Relaxed structures: Pm-3m SrTiO3(100) on P4/nmm NaMgAs(001)

5 cells of SrTiO3(100) on 4 of NaMgAs(001), with [02-1] along [100]; the film is strained by +0.1% and +0.1% in the plane and +0.2% along its normal. The learned potential PET-MAD placed the film on the substrate, for up to three pairs of terminations. DFT then relaxed up to 6 Å on each side of the interface, with the rest of the substrate held and the rest of the film rigid, and the same atoms of each slab alone.

The interface (24 As, 24 Mg, 24 Na, 75 O, 25 Sr and 25 Ti atoms), relaxed in r2SCAN+rVV10:
197
Lattice="8.7307 0 0 0 8.7307 0 0 0 51.84" pbc="T T F"
Na 4.359 2.186 6.569
Na 8.724 2.186 6.569
Na 4.359 6.552 6.569
Na 8.724 6.552 6.569
As 2.172 0.003 7.489
As 6.537 0.003 7.489
As 2.172 4.369 7.489
As 6.537 4.369 7.489
Mg 4.353 -0.001 9.047
Mg 8.718 -0.001 9.047
Mg 2.173 2.184 9.048
Mg 6.538 2.184 9.048
Mg 4.353 4.365 9.047
Mg 8.718 4.365 9.047
Mg 2.173 6.549 9.048
Mg 6.538 6.549 9.048
As 4.358 2.185 10.577
As 8.723 2.185 10.577
As 4.358 6.55 10.577
As 8.723 6.55 10.577
Na 2.183 0 11.591
Na 6.548 0 11.591
Na 2.183 4.365 11.591
Na 6.548 4.365 11.591
Na 0 2.183 13.5
Na 4.365 2.183 13.5
Na 0 6.548 13.5
Na 4.365 6.548 13.5
As 2.183 0 14.545
As 6.548 0 14.545
As 2.183 4.365 14.545
As 6.548 4.365 14.545
Mg 0 0 16.087
Mg 4.365 0 16.087
Mg 2.183 2.183 16.087
Mg 6.548 2.183 16.087
Mg 0 4.365 16.087
Mg 4.365 4.365 16.087
Mg 2.183 6.548 16.087
Mg 6.548 6.548 16.087
As 0 2.183 17.63
As 4.365 2.183 17.63
As 0 6.548 17.63
As 4.365 6.548 17.63
Na 2.183 0 18.675
Na 6.548 0 18.675
Na 2.183 4.365 18.675
Na 6.548 4.365 18.675
Na 0 2.183 20.584
Na 4.365 2.183 20.584
Na 0 6.548 20.584
Na 4.365 6.548 20.584
As 2.195 4.37 21.581
As 6.539 4.378 21.58
As 2.186 8.711 21.579
As 6.527 8.722 21.579
Mg 4.38 4.362 23.122
Mg 2.181 6.527 23.123
Mg 6.544 6.563 23.122
Mg 4.343 8.726 23.122
Mg 8.723 0.022 23.16
Mg 2.155 2.176 23.161
Mg 6.566 2.183 23.162
Mg -0.001 4.342 23.165
As 4.358 2.175 24.542
As 8.726 6.553 24.543
As 8.726 2.182 24.626
As 4.365 6.539 24.734
Na 5.409 0.292 26.221
Na 3.349 4.073 26.226
Na 6.849 5.51 26.23
Na 1.899 7.565 26.221
O 5.21 4.709 27.698
O 2.571 5.679 27.705
Ti 4.385 6.582 27.738
O 6.148 7.346 27.698
O 3.542 8.29 27.704
O 0.91 0.352 27.765
O 6.95 1.242 27.763
O 1.803 3.049 27.771
O 7.835 3.935 27.771
Ti 2.639 1.388 27.886
O 4.374 2.135 27.913
Ti 6.132 3.027 27.886
Ti 0.833 4.831 27.89
O 8.723 6.512 27.913
Ti 7.928 8.324 27.881
Sr 5.243 0.409 29.707
O 2.574 1.264 29.71
Sr 0.015 2.187 29.671
O 6.165 3.049 29.709
Sr 3.516 3.966 29.695
O 0.903 4.731 29.712
Sr 6.962 5.687 29.703
O 4.374 6.515 29.658
Sr 1.789 7.412 29.701
O 7.848 8.321 29.706
O 4.375 2.165 31.635
O 0.009 6.531 31.634
O 6.122 7.401 31.65
O 3.504 8.277 31.649
O 0.879 0.415 31.674
Ti 2.625 1.311 31.708
O 6.99 1.295 31.672
O 1.757 3.035 31.672
Ti 6.125 3.047 31.711
O 7.87 3.913 31.671
Ti 0.878 4.794 31.709
O 5.246 4.783 31.654
O 2.628 5.659 31.654
Ti 4.375 6.543 31.683
Ti 7.873 8.294 31.709
Sr 5.248 0.423 33.615
O 2.629 1.296 33.615
Sr 0.009 2.169 33.615
O 6.121 3.042 33.615
Sr 3.502 3.915 33.615
O 0.882 4.788 33.615
Sr 6.994 5.662 33.615
O 4.375 6.535 33.615
Sr 1.756 7.408 33.615
O 7.867 8.281 33.615
O 0.882 0.423 35.57
Ti 2.629 1.296 35.57
O 6.994 1.296 35.57
O 4.375 2.169 35.57
O 1.756 3.042 35.57
Ti 6.121 3.042 35.57
O 7.867 3.915 35.57
Ti 0.882 4.788 35.57
O 5.248 4.788 35.57
O 2.629 5.662 35.57
O 0.009 6.535 35.57
Ti 4.375 6.535 35.57
O 6.121 7.408 35.57
O 3.502 8.281 35.57
Ti 7.867 8.281 35.57
Sr 5.248 0.423 37.524
O 2.629 1.296 37.524
Sr 0.009 2.169 37.524
O 6.121 3.042 37.524
Sr 3.502 3.915 37.524
O 0.882 4.788 37.524
Sr 6.994 5.662 37.524
O 4.375 6.535 37.524
Sr 1.756 7.408 37.524
O 7.867 8.281 37.524
O 0.882 0.423 39.479
Ti 2.629 1.296 39.479
O 6.994 1.296 39.479
O 4.375 2.169 39.479
O 1.756 3.042 39.479
Ti 6.121 3.042 39.479
O 7.867 3.915 39.479
Ti 0.882 4.788 39.479
O 5.248 4.788 39.479
O 2.629 5.662 39.479
O 0.009 6.535 39.479
Ti 4.375 6.535 39.479
O 6.121 7.408 39.479
O 3.502 8.281 39.479
Ti 7.867 8.281 39.479
Sr 5.255 0.425 41.372
O 2.626 1.294 41.413
Sr 0.017 2.171 41.372
O 6.118 3.04 41.413
Sr 3.509 3.917 41.372
O 0.88 4.787 41.413
Sr 7.001 5.663 41.372
O 4.372 6.533 41.413
Sr 1.763 7.409 41.372
O 7.864 8.279 41.413
O 0.881 0.421 43.378
Ti 2.641 1.301 43.423
O 6.993 1.295 43.379
O 4.373 2.167 43.378
O 1.755 3.041 43.379
Ti 6.133 3.047 43.423
O 7.865 3.913 43.378
Ti 0.895 4.794 43.423
O 5.247 4.787 43.379
O 2.627 5.659 43.378
O 0.009 6.533 43.379
Ti 4.387 6.54 43.423
O 6.119 7.405 43.378
O 3.501 8.279 43.379
Ti 7.879 8.286 43.423
Sr 5.26 0.429 45.112
Sr 0.022 2.175 45.112
Sr 3.514 3.921 45.112
Sr 7.007 5.667 45.112
Sr 1.768 7.413 45.112
O 2.624 1.292 45.324
O 6.116 3.038 45.324
O 0.877 4.785 45.324
O 4.37 6.531 45.324
O 7.862 8.277 45.324

The strained slab of Pm-3m SrTiO3(100) alone (75 O, 25 Sr and 25 Ti atoms), relaxed in r2SCAN+rVV10:
125
Lattice="8.7307 0 0 0 8.7307 0 0 0 30.72" pbc="T T F"
O 0.938 0.409 6.601
O 7.047 1.272 6.601
O 4.43 2.156 6.601
O 1.808 3.019 6.6
O 7.923 3.901 6.601
O 5.3 4.765 6.601
O 2.684 5.648 6.601
O 0.062 6.511 6.6
O 6.177 7.394 6.601
O 3.554 8.257 6.601
Ti 2.553 1.321 6.681
Ti 6.045 3.067 6.681
Ti 0.806 4.813 6.681
Ti 4.299 6.559 6.681
Ti 7.791 8.305 6.681
Sr 5.216 0.433 8.414
Sr 8.708 2.179 8.414
Sr 3.469 3.925 8.415
Sr 6.962 5.671 8.415
Sr 1.723 7.417 8.414
O 2.649 1.289 8.522
O 6.141 3.035 8.522
O 0.903 4.781 8.522
O 4.395 6.527 8.522
O 7.888 8.273 8.522
O 0.9 0.415 10.479
Ti 2.589 1.308 10.491
O 7.012 1.291 10.479
O 4.392 2.161 10.479
O 1.773 3.037 10.479
Ti 6.081 3.054 10.491
O 7.884 3.907 10.479
Ti 0.843 4.801 10.491
O 5.266 4.783 10.479
O 2.646 5.653 10.479
O 0.028 6.529 10.479
Ti 4.335 6.547 10.49
O 6.139 7.399 10.479
O 3.52 8.275 10.479
Ti 7.827 8.293 10.491
Sr 5.246 0.423 12.417
O 2.627 1.296 12.417
Sr 0.008 2.169 12.417
O 6.119 3.042 12.417
Sr 3.5 3.915 12.417
O 0.881 4.788 12.417
Sr 6.992 5.661 12.417
O 4.373 6.535 12.417
Sr 1.754 7.407 12.417
O 7.865 8.281 12.417
O 0.881 0.423 14.371
Ti 2.627 1.296 14.371
O 6.992 1.296 14.371
O 4.373 2.169 14.371
O 1.754 3.042 14.371
Ti 6.119 3.042 14.371
O 7.865 3.915 14.371
Ti 0.881 4.788 14.371
O 5.246 4.788 14.371
O 2.627 5.661 14.371
O 0.008 6.535 14.371
Ti 4.373 6.535 14.371
O 6.119 7.407 14.371
O 3.5 8.281 14.371
Ti 7.865 8.281 14.371
Sr 5.246 0.423 16.326
O 2.627 1.296 16.326
Sr 0.008 2.169 16.326
O 6.119 3.042 16.326
Sr 3.5 3.915 16.326
O 0.881 4.788 16.326
Sr 6.992 5.661 16.326
O 4.373 6.535 16.326
Sr 1.754 7.407 16.326
O 7.865 8.281 16.326
O 0.881 0.423 18.28
Ti 2.627 1.296 18.28
O 6.992 1.296 18.28
O 4.373 2.169 18.28
O 1.754 3.042 18.28
Ti 6.119 3.042 18.28
O 7.865 3.915 18.28
Ti 0.881 4.788 18.28
O 5.246 4.788 18.28
O 2.627 5.661 18.28
O 0.008 6.535 18.28
Ti 4.373 6.535 18.28
O 6.119 7.407 18.28
O 3.5 8.281 18.28
Ti 7.865 8.281 18.28
Sr 5.253 0.425 20.174
O 2.624 1.294 20.215
Sr 0.015 2.171 20.174
O 6.117 3.04 20.215
Sr 3.507 3.917 20.174
O 0.878 4.786 20.215
Sr 6.999 5.663 20.174
O 4.37 6.533 20.215
Sr 1.761 7.409 20.174
O 7.863 8.279 20.215
O 0.879 0.421 22.179
Ti 2.639 1.301 22.225
O 6.991 1.294 22.18
O 4.371 2.167 22.179
O 1.753 3.041 22.18
Ti 6.131 3.047 22.225
O 7.863 3.913 22.179
Ti 0.893 4.793 22.225
O 5.245 4.787 22.18
O 2.625 5.659 22.179
O 0.007 6.533 22.18
Ti 4.385 6.54 22.225
O 6.117 7.405 22.179
O 3.499 8.279 22.18
Ti 7.877 8.286 22.225
Sr 5.259 0.429 23.913
Sr 0.02 2.175 23.913
Sr 3.513 3.921 23.913
Sr 7.005 5.667 23.913
Sr 1.766 7.413 23.913
O 2.622 1.292 24.126
O 6.114 3.038 24.126
O 0.876 4.784 24.126
O 4.368 6.53 24.126
O 7.86 8.277 24.126

The interface (24 As, 24 Mg, 24 Na, 75 O, 25 Sr and 25 Ti atoms), relaxed in r2SCAN+rVV10:
197
Lattice="8.7307 0 0 0 8.7307 0 0 0 53.76" pbc="T T F"
Na 4.359 2.186 7.449
Na 8.724 2.186 7.449
Na 4.359 6.552 7.449
Na 8.724 6.552 7.449
As 2.172 0.003 8.369
As 6.537 0.003 8.369
As 2.172 4.369 8.369
As 6.537 4.369 8.369
Mg 4.353 -0.001 9.927
Mg 8.718 -0.001 9.927
Mg 2.173 2.184 9.929
Mg 6.538 2.184 9.929
Mg 4.353 4.365 9.927
Mg 8.718 4.365 9.927
Mg 2.173 6.549 9.929
Mg 6.538 6.549 9.929
As 4.358 2.185 11.457
As 8.723 2.185 11.457
As 4.358 6.55 11.457
As 8.723 6.55 11.457
Na 2.183 0 12.471
Na 6.548 0 12.471
Na 2.183 4.365 12.471
Na 6.548 4.365 12.471
Na 0 2.183 14.38
Na 4.365 2.183 14.38
Na 0 6.548 14.38
Na 4.365 6.548 14.38
As 2.183 0 15.425
As 6.548 0 15.425
As 2.183 4.365 15.425
As 6.548 4.365 15.425
Mg 0 0 16.968
Mg 4.365 0 16.968
Mg 2.183 2.183 16.968
Mg 6.548 2.183 16.968
Mg 0 4.365 16.968
Mg 4.365 4.365 16.968
Mg 2.183 6.548 16.968
Mg 6.548 6.548 16.968
As 0 2.183 18.51
As 4.365 2.183 18.51
As 0 6.548 18.51
As 4.365 6.548 18.51
Na 2.183 0 19.555
Na 6.548 0 19.555
Na 2.183 4.365 19.555
Na 6.548 4.365 19.555
Na 0 2.183 21.464
Na 4.365 2.183 21.464
Na 0 6.548 21.464
Na 4.365 6.548 21.464
As 2.142 4.359 22.488
As 6.539 4.391 22.489
As 2.174 8.695 22.486
As 6.569 8.726 22.487
Mg 2.147 2.145 23.964
Mg 6.561 2.208 23.964
Mg 4.323 4.383 23.964
Mg 4.386 8.702 23.963
Mg 8.7 4.394 24.088
Mg 2.141 6.522 24.082
Mg 6.574 6.562 24.085
Mg 0.011 8.691 24.081
As 4.35 2.174 25.537
As 8.714 2.174 25.56
As 4.359 6.544 25.557
As 8.726 6.546 25.662
Na 6.651 0.578 26.601
Na 2.042 3.746 26.611
Na 5.921 4.472 26.609
Na 2.756 8.591 26.604
O 6.882 1.121 28.799
O 1.778 3.188 28.8
O 5.36 4.707 28.8
O 3.296 8.333 28.799
O 8.69 6.514 28.929
Sr 0.725 0.394 29.012
Sr 4.329 2.158 28.975
Sr 7.927 3.915 29.016
Sr 2.561 5.76 29.017
Sr 6.079 7.29 29.012
Ti 6.921 1.264 30.725
O 8.694 2.153 30.677
Ti 1.73 3.051 30.725
Ti 5.218 4.754 30.725
O 4.326 6.518 30.678
Ti 3.43 8.294 30.726
O 5.176 0.397 30.762
O 2.571 1.305 30.763
O 6.084 3.002 30.761
O 3.48 3.909 30.764
O 0.841 4.771 30.83
O 6.944 5.64 30.83
Ti 8.687 6.523 30.775
O 1.708 7.399 30.827
O 7.813 8.266 30.828
O 6.946 1.29 32.719
O 1.708 3.018 32.72
O 5.191 4.773 32.72
O 3.462 8.266 32.719
Sr 0.829 0.411 32.767
Sr 4.326 2.157 32.765
Sr 7.822 3.901 32.767
Sr 2.58 5.652 32.767
O 8.692 6.519 32.767
Sr 6.07 7.39 32.767
O 5.199 0.408 34.67
O 2.58 1.281 34.67
Ti 6.946 1.281 34.67
O 8.692 2.155 34.67
Ti 1.707 3.028 34.67
O 6.072 3.028 34.67
O 3.453 3.901 34.67
O 0.834 4.774 34.67
Ti 5.199 4.774 34.67
O 6.946 5.647 34.67
O 4.326 6.52 34.67
Ti 8.692 6.52 34.67
O 1.707 7.393 34.67
Ti 3.453 8.266 34.67
O 7.819 8.266 34.67
Sr 0.834 0.408 36.624
O 6.946 1.281 36.624
Sr 4.326 2.155 36.624
O 1.707 3.028 36.624
Sr 7.819 3.901 36.624
O 5.199 4.774 36.624
Sr 2.58 5.647 36.624
O 8.692 6.52 36.624
Sr 6.072 7.393 36.624
O 3.453 8.266 36.624
O 5.199 0.408 38.579
O 2.58 1.281 38.579
Ti 6.946 1.281 38.579
O 8.692 2.155 38.579
Ti 1.707 3.028 38.579
O 6.072 3.028 38.579
O 3.453 3.901 38.579
O 0.834 4.774 38.579
Ti 5.199 4.774 38.579
O 6.946 5.647 38.579
O 4.326 6.52 38.579
Ti 8.692 6.52 38.579
O 1.707 7.393 38.579
Ti 3.453 8.266 38.579
O 7.819 8.266 38.579
Sr 0.834 0.408 40.533
O 6.946 1.281 40.533
Sr 4.326 2.155 40.533
O 1.707 3.028 40.533
Sr 7.819 3.901 40.533
O 5.199 4.774 40.533
Sr 2.58 5.647 40.533
O 8.692 6.52 40.533
Sr 6.072 7.393 40.533
O 3.453 8.266 40.533
O 5.206 0.406 42.471
O 2.586 1.28 42.47
Ti 6.933 1.282 42.451
O 8.698 2.153 42.471
Ti 1.694 3.028 42.451
O 6.078 3.026 42.47
O 3.46 3.899 42.471
O 0.84 4.772 42.47
Ti 5.186 4.774 42.451
O 6.952 5.645 42.471
O 4.332 6.519 42.47
Ti 8.679 6.52 42.451
O 1.714 7.391 42.471
Ti 3.44 8.267 42.451
O 7.824 8.265 42.47
O 6.949 1.28 44.422
O 1.71 3.026 44.422
O 5.202 4.772 44.422
O 8.695 6.519 44.422
O 3.456 8.265 44.422
Sr 0.834 0.408 44.529
Sr 4.326 2.154 44.529
Sr 7.819 3.901 44.529
Sr 2.58 5.647 44.529
Sr 6.073 7.393 44.529
O 5.203 0.408 46.345
O 2.581 1.282 46.346
Ti 6.947 1.281 46.256
O 8.695 2.154 46.345
Ti 1.709 3.027 46.256
O 6.074 3.028 46.346
O 3.457 3.9 46.345
O 0.835 4.774 46.346
Ti 5.201 4.773 46.256
O 6.949 5.647 46.345
O 4.327 6.52 46.346
Ti 8.694 6.519 46.256
O 1.711 7.393 46.345
Ti 3.455 8.265 46.256
O 7.82 8.266 46.346

The strained slab of Pm-3m SrTiO3(100) alone (75 O, 25 Sr and 25 Ti atoms), relaxed in r2SCAN+rVV10:
125
Lattice="8.7307 0 0 0 8.7307 0 0 0 30.72" pbc="T T F"
O 6.946 1.279 6.596
O 1.706 3.025 6.596
O 5.199 4.773 6.595
O 8.691 6.519 6.596
O 3.453 8.266 6.596
Sr 0.827 0.407 6.809
Sr 4.319 2.152 6.809
Sr 7.813 3.899 6.808
Sr 2.574 5.646 6.809
Sr 6.067 7.392 6.808
O 5.197 0.407 8.546
O 2.578 1.28 8.547
Ti 6.939 1.28 8.501
O 8.69 2.154 8.546
Ti 1.701 3.026 8.501
O 6.07 3.026 8.545
O 3.451 3.9 8.545
O 0.832 4.773 8.545
Ti 5.194 4.773 8.5
O 6.944 5.645 8.546
O 4.324 6.519 8.546
Ti 8.686 6.519 8.501
O 1.705 7.392 8.546
Ti 3.447 8.265 8.501
O 7.817 8.265 8.547
Sr 0.83 0.407 10.55
O 6.943 1.281 10.504
Sr 4.322 2.154 10.55
O 1.705 3.027 10.504
Sr 7.814 3.9 10.55
O 5.197 4.773 10.504
Sr 2.576 5.646 10.55
O 8.69 6.519 10.504
Sr 6.068 7.392 10.55
O 3.451 8.265 10.504
O 5.197 0.408 12.445
O 2.578 1.281 12.445
Ti 6.943 1.281 12.445
O 8.689 2.154 12.445
Ti 1.704 3.027 12.445
O 6.07 3.027 12.445
O 3.451 3.9 12.445
O 0.832 4.773 12.445
Ti 5.197 4.773 12.445
O 6.943 5.646 12.445
O 4.324 6.519 12.445
Ti 8.689 6.519 12.445
O 1.704 7.392 12.445
Ti 3.451 8.265 12.445
O 7.816 8.265 12.445
Sr 0.832 0.408 14.399
O 6.943 1.281 14.399
Sr 4.324 2.154 14.399
O 1.704 3.027 14.399
Sr 7.816 3.9 14.399
O 5.197 4.773 14.399
Sr 2.578 5.646 14.399
O 8.689 6.519 14.399
Sr 6.07 7.392 14.399
O 3.451 8.265 14.399
O 5.197 0.408 16.354
O 2.578 1.281 16.354
Ti 6.943 1.281 16.354
O 8.689 2.154 16.354
Ti 1.704 3.027 16.354
O 6.07 3.027 16.354
O 3.451 3.9 16.354
O 0.832 4.773 16.354
Ti 5.197 4.773 16.354
O 6.943 5.646 16.354
O 4.324 6.519 16.354
Ti 8.689 6.519 16.354
O 1.704 7.392 16.354
Ti 3.451 8.265 16.354
O 7.816 8.265 16.354
Sr 0.832 0.408 18.308
O 6.943 1.281 18.308
Sr 4.324 2.154 18.308
O 1.704 3.027 18.308
Sr 7.816 3.9 18.308
O 5.197 4.773 18.308
Sr 2.578 5.646 18.308
O 8.689 6.519 18.308
Sr 6.07 7.392 18.308
O 3.451 8.265 18.308
O 5.204 0.406 20.245
O 2.583 1.28 20.245
Ti 6.93 1.281 20.226
O 8.696 2.152 20.245
Ti 1.692 3.027 20.226
O 6.076 3.026 20.245
O 3.458 3.898 20.245
O 0.837 4.772 20.245
Ti 5.184 4.774 20.226
O 6.95 5.644 20.245
O 4.329 6.518 20.245
Ti 8.676 6.52 20.226
O 1.711 7.39 20.245
Ti 3.438 8.266 20.226
O 7.822 8.264 20.245
O 6.946 1.28 22.197
O 1.708 3.026 22.197
O 5.2 4.772 22.197
O 8.692 6.518 22.197
O 3.454 8.264 22.197
Sr 0.832 0.407 22.304
Sr 4.324 2.154 22.304
Sr 7.816 3.9 22.304
Sr 2.578 5.646 22.304
Sr 6.07 7.392 22.304
Ti 6.945 1.28 24.03
Ti 1.706 3.026 24.03
Ti 5.199 4.772 24.03
Ti 8.691 6.519 24.03
Ti 3.453 8.265 24.03
O 5.2 0.407 24.12
O 2.579 1.281 24.121
O 8.693 2.154 24.12
O 6.071 3.027 24.121
O 3.454 3.9 24.12
O 0.833 4.773 24.121
O 6.947 5.646 24.12
O 4.325 6.519 24.121
O 1.708 7.392 24.12
O 7.817 8.266 24.121
